Relaxed structures: CdSe/Zn0.5625Cd0.25Mg0.1875Se0.8125Te0.1875 on Zn0.125Cd0.875Se(001)

Each layer is strained to the substrate's lattice, and an alloy is one quasirandom cell.

Bulk Zn0.5625Cd0.25Mg0.1875Se0.8125Te0.1875, strained in its (001) plane (4 Cd, 3 Mg, 13 Se, 3 Te and 9 Zn atoms), relaxed in r2SCAN+rVV10:
32
Lattice="8.5659 0 0 0 8.5659 0 0 0 11.3522" pbc="T T T"
Zn 4.44 4.316 0.741
Mg 8.386 4.335 0.664
Zn 4.429 8.537 0.682
Zn 8.423 8.539 0.676
Te 2.139 8.483 1.998
Te 2.192 4.375 2.106
Se 6.43 8.562 2.136
Se 6.376 4.28 2.254
Zn 6.421 2.097 3.518
Zn 6.421 6.459 3.498
Zn 2.143 6.479 3.64
Cd 2.131 2.096 3.708
Se 4.327 6.527 4.847
Se 8.52 6.483 4.867
Se 4.453 2.048 4.997
Se 8.384 2.088 5.027
Mg 8.516 4.337 6.339
Zn 4.415 8.52 6.283
Zn 8.438 8.515 6.282
Cd 4.311 4.338 6.363
Te 2.152 8.506 7.647
Se 6.419 8.427 7.712
Se 2.079 4.333 7.801
Se 6.474 4.412 7.87
Cd 6.413 2.089 9.153
Zn 6.419 6.465 9.216
Cd 2.162 2.162 9.328
Mg 2.169 6.346 9.382
Se 8.444 6.505 10.622
Se 4.433 6.414 10.689
Se 8.504 2.086 10.77
Se 4.357 2.157 10.819

A superlattice of the two layers (29 Cd, 4 Mg, 43 Se, 5 Te and 15 Zn atoms), relaxed in r2SCAN:
96
Lattice="8.5659 0 0 0 8.5659 0 0 0 35.6351" pbc="T T T"
Cd 4.32 4.311 0.736
Cd 8.524 4.311 0.724
Cd 8.526 8.539 0.732
Cd 4.316 8.541 0.762
Se 2.136 4.285 2.241
Se 6.426 4.304 2.332
Se 6.43 8.548 2.342
Se 2.13 8.563 2.258
Cd 2.138 2.145 3.82
Cd 2.138 6.42 3.827
Cd 6.425 2.145 3.858
Cd 6.425 6.422 3.899
Se 0.01 2.143 5.399
Se 4.27 2.143 5.396
Se 0.02 6.421 5.416
Se 4.261 6.422 5.413
Cd 0.003 0.004 6.961
Cd 4.279 0.004 6.961
Cd 0.004 4.277 6.965
Cd 4.28 4.278 6.964
Se 2.141 0 8.518
Se 2.141 4.281 8.519
Se 6.426 4.281 8.519
Se 6.425 8.565 8.518
Cd 2.14 2.141 10.07
Cd 6.43 2.14 10.081
Cd 2.14 6.423 10.07
Cd 6.43 6.422 10.081
Se 0.011 2.141 11.637
Se 4.277 2.146 11.622
Se 0.01 6.421 11.64
Se 4.277 6.416 11.626
Cd 0.028 0 13.195
Cd 4.263 0 13.165
Cd 0.027 4.279 13.201
Cd 4.262 4.279 13.191
Se 6.414 0.011 14.688
Se 6.423 4.268 14.71
Se 2.16 0.002 14.775
Se 2.149 4.277 14.798
Cd 6.406 6.434 16.217
Cd 6.405 2.128 16.264
Cd 2.173 6.434 16.349
Cd 2.173 2.128 16.365
Se 8.524 2.073 17.841
Se 8.51 6.482 17.807
Se 4.339 2.152 17.918
Se 4.356 6.411 17.883
Zn 4.41 4.298 19.238
Mg 8.416 4.288 19.153
Zn 8.433 8.547 19.159
Zn 4.417 8.551 19.176
Te 2.134 8.504 20.507
Se 6.433 0.002 20.614
Te 2.187 4.357 20.629
Se 6.379 4.271 20.713
Zn 6.422 2.102 22.011
Zn 6.425 6.452 21.982
Zn 2.14 6.481 22.127
Cd 2.13 2.095 22.241
Se 4.331 6.532 23.337
Se 8.517 6.476 23.367
Se 4.463 2.057 23.505
Se 8.374 2.098 23.538
Zn 4.418 8.525 24.78
Zn 8.435 8.517 24.778
Mg 8.527 4.339 24.856
Cd 4.317 4.351 24.873
Te 2.15 8.515 26.145
Se 6.42 8.432 26.215
Se 2.084 4.342 26.317
Se 6.483 4.415 26.382
Cd 6.415 2.089 27.667
Zn 6.423 6.474 27.723
Cd 2.156 2.163 27.843
Mg 2.16 6.364 27.885
Se 8.443 6.508 29.14
Se 4.428 6.43 29.186
Se 8.5 2.075 29.297
Se 4.356 2.152 29.333
Mg 8.361 4.33 30.526
Zn 4.436 4.327 30.586
Zn 4.426 8.535 30.563
Zn 8.423 8.532 30.574
Te 2.182 4.393 31.919
Te 2.146 8.465 31.906
Se 6.42 8.555 32.045
Se 6.36 4.294 32.115
Zn 6.404 2.124 33.391
Zn 6.406 6.441 33.42
Cd 2.146 2.141 33.535
Zn 2.15 6.433 33.533
Se 8.407 2.141 34.843
Se 4.309 6.438 34.788
Se 8.533 6.427 34.756
Se 4.431 2.134 34.873
